Relaxed structures: Fd-3m Si(110) on R-3m RbPrSe2(10-14)

6 cells of Si(110) on 3 of RbPrSe2(10-14), with [1-1-1] along [20-2-1]; the film is strained by −0.1% and −1.3% in the plane and +0.5% along its normal. The learned potential PET-MAD placed the film on the substrate, for up to three pairs of terminations. DFT then relaxed up to 6 Å on each side of the interface, with the rest of the substrate held and the rest of the film rigid, and the same atoms of each slab alone.

The interface (H12Pr18Rb18Se36Si144), relaxed in r2SCAN+rVV10:
228
Lattice="0 9.3979 0 -13.1334 0 0 0 0 56" pbc="T T F"
Se -13.13 1.775 7.171
Se -8.753 1.775 7.171
Se -4.375 1.775 7.171
Rb -10.939 8.479 7.236
Rb -6.561 8.479 7.236
Rb -2.183 8.479 7.236
Pr -10.945 3.685 7.553
Pr -6.567 3.685 7.553
Pr -2.189 3.685 7.553
Se -8.755 5.785 7.563
Se -4.378 5.785 7.563
Se 0 5.785 7.563
Se -10.945 3.831 10.464
Se -6.567 3.831 10.464
Se -2.189 3.831 10.464
Rb -13.132 1.173 10.566
Rb -8.754 1.173 10.566
Rb -4.377 1.173 10.566
Pr -8.757 5.929 10.556
Pr -4.379 5.929 10.556
Pr -0.002 5.929 10.556
Se -10.949 7.962 10.752
Se -6.571 7.962 10.752
Se -2.193 7.962 10.752
Se -8.756 5.931 13.61
Se -4.378 5.931 13.61
Se 0 5.931 13.61
Rb -10.944 3.28 13.803
Rb -6.567 3.28 13.803
Rb -2.189 3.28 13.803
Pr -10.944 7.979 13.803
Pr -6.567 7.979 13.803
Pr -2.189 7.979 13.803
Se -8.756 0.629 13.995
Se -4.378 0.629 13.995
Se 0 0.629 13.995
Se -10.944 7.97 16.806
Se -6.567 7.97 16.806
Se -2.189 7.97 16.806
Pr -8.756 0.62 16.999
Pr -4.378 0.62 16.999
Pr 0 0.62 16.999
Rb -8.756 5.319 16.999
Rb -4.378 5.319 16.999
Rb 0 5.319 16.999
Se -10.944 2.668 17.192
Se -6.567 2.668 17.192
Se -2.189 2.668 17.192
Se -4.389 0.635 19.996
Se -0.021 0.64 20.014
Se -8.734 0.65 19.989
Pr -10.966 2.673 20.166
Pr -2.232 2.729 20.217
Pr -6.519 2.751 20.192
Rb -6.582 7.402 20.213
Rb -10.96 7.421 20.296
Rb -2.167 7.404 20.3
Se -8.765 4.773 20.412
Se -0.004 4.745 20.524
Se -4.366 4.819 20.668
Se -2.259 2.442 23.131
Se -10.933 2.538 23.071
Se -6.538 2.61 23.088
Rb -8.679 0.073 23.374
Pr -8.805 4.46 23.366
Rb -4.465 9.294 23.361
Rb -13.037 0.016 23.542
Pr -0.054 4.385 23.535
Pr -4.295 4.516 23.933
Se -1.876 6.722 24.006
Se -11.055 6.543 24.088
Se -7.032 6.684 24.321
Si -5.962 3.355 26.247
Si -10.365 0.137 26.254
Si -12.818 3.221 26.301
Si -8.206 6.236 26.336
Si -4.213 6.803 26.294
Si -10.384 7.159 26.268
Si -8.258 3.89 26.361
Si -1.973 3.877 26.35
Si -1.979 6.207 26.37
Si -6.027 1.048 26.606
Si -4.228 9.065 26.807
Si -12.393 1.048 26.853
Si -11.639 3.936 28.226
Si -11.569 6.286 28.156
Si -0.655 7.045 28.161
Si -7.266 0.045 28.312
Si -9.47 0.842 28.302
Si -2.869 0.815 28.306
Si -9.416 3.18 28.258
Si -2.929 3.163 28.336
Si -7.244 7.1 28.307
Si -0.693 9.371 28.295
Si -5.137 3.89 28.39
Si -5.095 6.25 28.394
Si -10.532 0.019 30.224
Si -3.973 0.002 30.239
Si -12.725 0.82 30.233
Si -12.701 3.17 30.197
Si -8.398 3.948 30.229
Si -1.782 3.921 30.233
Si -8.373 6.297 30.217
Si -1.739 6.273 30.165
Si -10.578 7.068 30.182
Si -6.168 0.801 30.254
Si -6.212 3.133 30.285
Si -3.947 7.06 30.251
Si -7.258 0.016 32.159
Si -0.691 0.016 32.159
Si -9.457 0.802 32.158
Si -2.89 0.802 32.158
Si -9.447 3.149 32.159
Si -2.88 3.149 32.159
Si -11.646 3.934 32.158
Si -5.079 3.934 32.158
Si -11.636 6.281 32.159
Si -5.069 6.281 32.159
Si -7.268 7.067 32.158
Si -0.702 7.067 32.158
Si -10.541 0.016 34.089
Si -3.975 0.016 34.089
Si -12.741 0.802 34.089
Si -6.174 0.802 34.089
Si -12.73 3.149 34.089
Si -6.164 3.149 34.089
Si -8.363 3.934 34.089
Si -1.796 3.934 34.089
Si -8.353 6.281 34.089
Si -1.786 6.281 34.089
Si -10.552 7.067 34.089
Si -3.985 7.067 34.089
Si -7.258 0.016 36.02
Si -0.691 0.016 36.02
Si -9.457 0.802 36.02
Si -2.89 0.802 36.02
Si -9.447 3.149 36.02
Si -2.88 3.149 36.02
Si -11.646 3.934 36.02
Si -5.079 3.934 36.02
Si -11.636 6.281 36.02
Si -5.069 6.281 36.02
Si -7.268 7.067 36.02
Si -0.702 7.067 36.02
Si -10.541 0.016 37.95
Si -3.975 0.016 37.95
Si -12.741 0.802 37.95
Si -6.174 0.802 37.95
Si -12.73 3.149 37.95
Si -6.164 3.149 37.95
Si -8.363 3.934 37.95
Si -1.796 3.934 37.95
Si -8.353 6.281 37.95
Si -1.786 6.281 37.95
Si -10.552 7.067 37.95
Si -3.985 7.067 37.95
Si -7.258 0.016 39.881
Si -0.691 0.016 39.881
Si -9.457 0.802 39.881
Si -2.89 0.802 39.881
Si -9.447 3.149 39.881
Si -2.88 3.149 39.881
Si -11.646 3.934 39.881
Si -5.079 3.934 39.881
Si -11.636 6.281 39.881
Si -5.069 6.281 39.881
Si -7.268 7.067 39.881
Si -0.702 7.067 39.881
Si -10.541 0.016 41.812
Si -3.975 0.016 41.812
Si -12.741 0.802 41.811
Si -6.174 0.802 41.811
Si -12.73 3.149 41.812
Si -6.164 3.149 41.812
Si -8.363 3.934 41.811
Si -1.796 3.934 41.811
Si -8.353 6.281 41.812
Si -1.786 6.281 41.812
Si -10.552 7.067 41.811
Si -3.985 7.067 41.811
Si -7.258 0.014 43.735
Si -0.691 0.014 43.735
Si -9.454 0.802 43.733
Si -2.888 0.802 43.733
Si -9.447 3.147 43.735
Si -2.88 3.147 43.735
Si -11.643 3.935 43.733
Si -5.076 3.935 43.733
Si -11.636 6.279 43.735
Si -5.069 6.279 43.735
Si -7.265 7.068 43.733
Si -0.699 7.068 43.733
Si -10.537 0.015 45.658
Si -3.97 0.015 45.658
Si -12.736 0.8 45.657
Si -6.17 0.8 45.657
Si -12.726 3.147 45.658
Si -6.159 3.147 45.658
Si -8.359 3.933 45.657
Si -1.792 3.933 45.657
Si -8.348 6.28 45.658
Si -1.782 6.28 45.658
Si -10.548 7.066 45.657
Si -3.981 7.066 45.657
Si -7.259 0.009 47.572
Si -0.693 0.009 47.572
Si -9.446 0.807 47.571
Si -2.879 0.807 47.571
Si -9.448 3.141 47.572
Si -2.881 3.141 47.572
Si -11.634 3.94 47.571
Si -5.068 3.94 47.571
Si -11.637 6.274 47.572
Si -5.07 6.274 47.572
Si -7.257 7.072 47.571
Si -0.69 7.072 47.571
H -10.175 0.31 48.778
H -3.608 0.31 48.778
H -13.098 0.508 48.778
H -6.532 0.508 48.778
H -12.364 3.442 48.778
H -5.797 3.442 48.778
H -8.721 3.641 48.778
H -2.154 3.641 48.778
H -7.986 6.575 48.778
H -1.419 6.575 48.778
H -10.91 6.774 48.778
H -4.343 6.774 48.778

The strained slab of Fd-3m Si(110) alone (H12Si144), relaxed in r2SCAN+rVV10:
156
Lattice="0 9.3979 0 -13.1334 0 0 0 0 35.84" pbc="T T F"
Si -12.918 0.74 6.604
Si -6.351 0.74 6.605
Si -8.54 3.872 6.605
Si -1.973 3.873 6.605
Si -10.729 7.005 6.605
Si -4.162 7.005 6.605
Si -13.091 2.958 7.316
Si -6.523 2.958 7.317
Si -8.713 6.09 7.317
Si -2.146 6.091 7.317
Si -10.902 9.223 7.316
Si -4.334 9.224 7.317
Si -7.235 0.042 8.705
Si -0.668 0.042 8.705
Si -9.424 3.174 8.705
Si -2.857 3.175 8.706
Si -11.613 6.307 8.705
Si -5.046 6.307 8.705
Si -9.432 0.837 8.777
Si -2.865 0.837 8.778
Si -11.621 3.969 8.777
Si -5.054 3.97 8.778
Si -7.243 7.102 8.777
Si -0.676 7.102 8.778
Si -10.553 0.027 10.702
Si -3.986 0.028 10.702
Si -12.758 0.811 10.676
Si -6.191 0.811 10.676
Si -12.741 3.16 10.702
Si -6.175 3.16 10.702
Si -8.38 3.944 10.676
Si -1.813 3.944 10.676
Si -8.364 6.293 10.702
Si -1.797 6.293 10.702
Si -10.569 7.077 10.676
Si -4.002 7.077 10.676
Si -7.261 0.036 12.624
Si -0.694 0.036 12.624
Si -9.46 0.821 12.624
Si -2.893 0.821 12.624
Si -9.45 3.168 12.624
Si -2.883 3.168 12.624
Si -11.649 3.954 12.624
Si -5.082 3.954 12.624
Si -11.639 6.301 12.624
Si -5.072 6.301 12.624
Si -7.271 7.087 12.624
Si -0.705 7.087 12.624
Si -10.544 0.036 14.555
Si -3.978 0.036 14.555
Si -12.743 0.821 14.555
Si -6.177 0.821 14.555
Si -12.733 3.168 14.555
Si -6.167 3.168 14.555
Si -8.366 3.954 14.555
Si -1.799 3.954 14.555
Si -8.355 6.301 14.555
Si -1.789 6.301 14.555
Si -10.555 7.087 14.555
Si -3.988 7.087 14.555
Si -7.261 0.036 16.486
Si -0.694 0.036 16.486
Si -9.46 0.821 16.485
Si -2.893 0.821 16.485
Si -9.45 3.168 16.486
Si -2.883 3.168 16.486
Si -11.649 3.954 16.485
Si -5.082 3.954 16.485
Si -11.639 6.301 16.486
Si -5.072 6.301 16.486
Si -7.271 7.087 16.485
Si -0.705 7.087 16.485
Si -10.544 0.036 18.416
Si -3.978 0.036 18.416
Si -12.743 0.821 18.416
Si -6.177 0.821 18.416
Si -12.733 3.168 18.416
Si -6.167 3.168 18.416
Si -8.366 3.954 18.416
Si -1.799 3.954 18.416
Si -8.355 6.301 18.416
Si -1.789 6.301 18.416
Si -10.555 7.087 18.416
Si -3.988 7.087 18.416
Si -7.261 0.036 20.347
Si -0.694 0.036 20.347
Si -9.46 0.821 20.347
Si -2.893 0.821 20.347
Si -9.45 3.168 20.347
Si -2.883 3.168 20.347
Si -11.649 3.954 20.347
Si -5.082 3.954 20.347
Si -11.639 6.301 20.347
Si -5.072 6.301 20.347
Si -7.271 7.087 20.347
Si -0.705 7.087 20.347
Si -10.544 0.036 22.278
Si -3.978 0.036 22.278
Si -12.743 0.821 22.277
Si -6.177 0.821 22.277
Si -12.733 3.168 22.278
Si -6.167 3.168 22.278
Si -8.366 3.954 22.277
Si -1.799 3.954 22.277
Si -8.355 6.301 22.278
Si -1.789 6.301 22.278
Si -10.555 7.087 22.277
Si -3.988 7.087 22.277
Si -7.261 0.034 24.201
Si -0.694 0.034 24.201
Si -9.457 0.822 24.199
Si -2.89 0.822 24.199
Si -9.45 3.166 24.201
Si -2.883 3.166 24.201
Si -11.646 3.955 24.199
Si -5.079 3.955 24.199
Si -11.638 6.299 24.201
Si -5.072 6.299 24.201
Si -7.268 7.087 24.199
Si -0.702 7.087 24.199
Si -10.54 0.034 26.123
Si -3.973 0.034 26.123
Si -12.739 0.82 26.123
Si -6.173 0.82 26.123
Si -12.729 3.167 26.123
Si -6.162 3.167 26.123
Si -8.362 3.952 26.123
Si -1.795 3.952 26.123
Si -8.351 6.299 26.123
Si -1.785 6.299 26.123
Si -10.55 7.085 26.123
Si -3.984 7.085 26.123
Si -7.262 0.028 28.038
Si -0.695 0.028 28.038
Si -9.448 0.826 28.037
Si -2.882 0.826 28.037
Si -9.451 3.161 28.038
Si -2.884 3.161 28.038
Si -11.637 3.959 28.037
Si -5.071 3.959 28.037
Si -11.64 6.293 28.038
Si -5.073 6.293 28.038
Si -7.26 7.092 28.037
Si -0.693 7.092 28.037
H -10.178 0.329 29.243
H -3.611 0.329 29.243
H -13.101 0.528 29.243
H -6.535 0.528 29.243
H -12.367 3.462 29.243
H -5.8 3.462 29.243
H -8.724 3.66 29.243
H -2.157 3.66 29.243
H -7.989 6.594 29.243
H -1.422 6.594 29.243
H -10.912 6.793 29.243
H -4.346 6.793 29.243
